Relaxed structures: In0.1875Al0.0625Ga0.75As/GaAs0.5625Sb0.4375 on GaAs(001)

Each layer is strained to the substrate's lattice, and an alloy is one quasirandom cell.

A superlattice of the two layers (AlAs39Ga42In5Sb9), relaxed in r2SCAN:
96
Lattice="7.9917 0 0 0 7.9917 0 0 0 35.5119" pbc="T T T"
In 0.02 0.014 0.645
Ga 3.977 0.103 0.72
Ga 3.958 3.909 0.704
Ga 0.049 3.966 0.666
As 5.997 3.894 2.037
As 5.919 0.118 2.162
As 2.01 3.978 2.17
As 2.072 0.012 2.25
Ga 5.976 2.045 3.628
Ga 2.046 5.967 3.627
In 5.961 5.963 3.597
Ga 2.014 2.021 3.65
As 7.984 2.095 5.023
As 3.999 2.016 5.107
As 0.093 5.9 5.069
As 3.919 5.994 5.188
In 0.009 0.012 6.567
Ga 3.982 0.024 6.577
Al 0.015 3.988 6.559
Ga 3.984 3.987 6.565
As 2.01 3.986 7.995
As 5.982 3.999 7.976
As 2.088 0.01 8.107
As 5.9 0 8.087
Ga 2.033 2.034 9.458
Ga 5.951 2.032 9.455
Ga 2.035 5.958 9.462
Ga 5.953 5.962 9.459
As 0.006 2.081 10.801
As 7.989 5.91 10.823
As 3.98 2.017 10.928
As 3.995 5.98 10.945
Ga 0.008 3.981 12.317
In 0.024 0.012 12.352
Ga 3.973 0.013 12.357
Ga 3.989 3.988 12.368
As 6.004 3.918 13.741
As 5.898 0.089 13.825
As 1.99 4 13.787
As 2.091 7.981 13.921
Ga 2.026 2.042 15.262
Ga 5.965 2.024 15.281
Ga 2.01 5.941 15.293
In 5.981 5.977 15.313
As 0.012 2.021 16.664
As 3.984 2.043 16.742
As 3.891 5.948 16.835
As 0.103 5.973 16.806
Ga 0.093 0.047 18.102
Ga 3.896 0.018 18.136
Ga 0.012 3.949 18.195
Ga 3.986 3.975 18.267
As 1.979 0.042 19.63
Sb 6.006 0.006 19.641
As 1.975 3.955 19.653
As 6.02 3.962 19.668
Ga 1.938 5.996 20.998
Ga 1.99 1.998 21.111
Ga 6.092 5.896 21.144
Ga 5.995 2.063 21.218
As 0.039 2.008 22.585
As 3.949 2.014 22.589
As 0.07 5.979 22.566
Sb 3.962 5.981 22.617
Ga 0.091 3.995 24.01
Ga 0.073 7.988 23.991
Ga 3.904 0.114 24.109
Ga 3.89 3.884 24.133
As 1.951 0.036 25.565
Sb 6.024 0.043 25.596
As 1.951 3.957 25.574
Sb 6.024 3.957 25.602
Ga 1.986 5.983 26.94
Ga 1.91 2.008 27.059
Ga 5.984 6.001 27.155
Ga 6.121 1.995 27.281
As 0.085 2.023 28.694
Sb 3.953 2 28.685
Sb 0.055 5.983 28.675
Sb 3.923 5.981 28.675
Ga 0.112 0.105 30.171
Ga 0.03 3.905 30.253
Ga 3.982 3.992 30.33
Ga 3.872 7.984 30.294
Sb 6.029 0.021 31.723
As 6.014 3.947 31.704
As 1.988 3.971 31.73
As 1.949 0.028 31.765
Ga 1.912 5.976 33.129
Ga 2.007 2.02 33.207
Ga 6.101 5.877 33.181
Ga 5.973 2.085 33.296
As 0.029 2.1 34.626
As 3.956 2.012 34.705
As 0.025 5.88 34.658
Sb 3.991 5.997 34.691
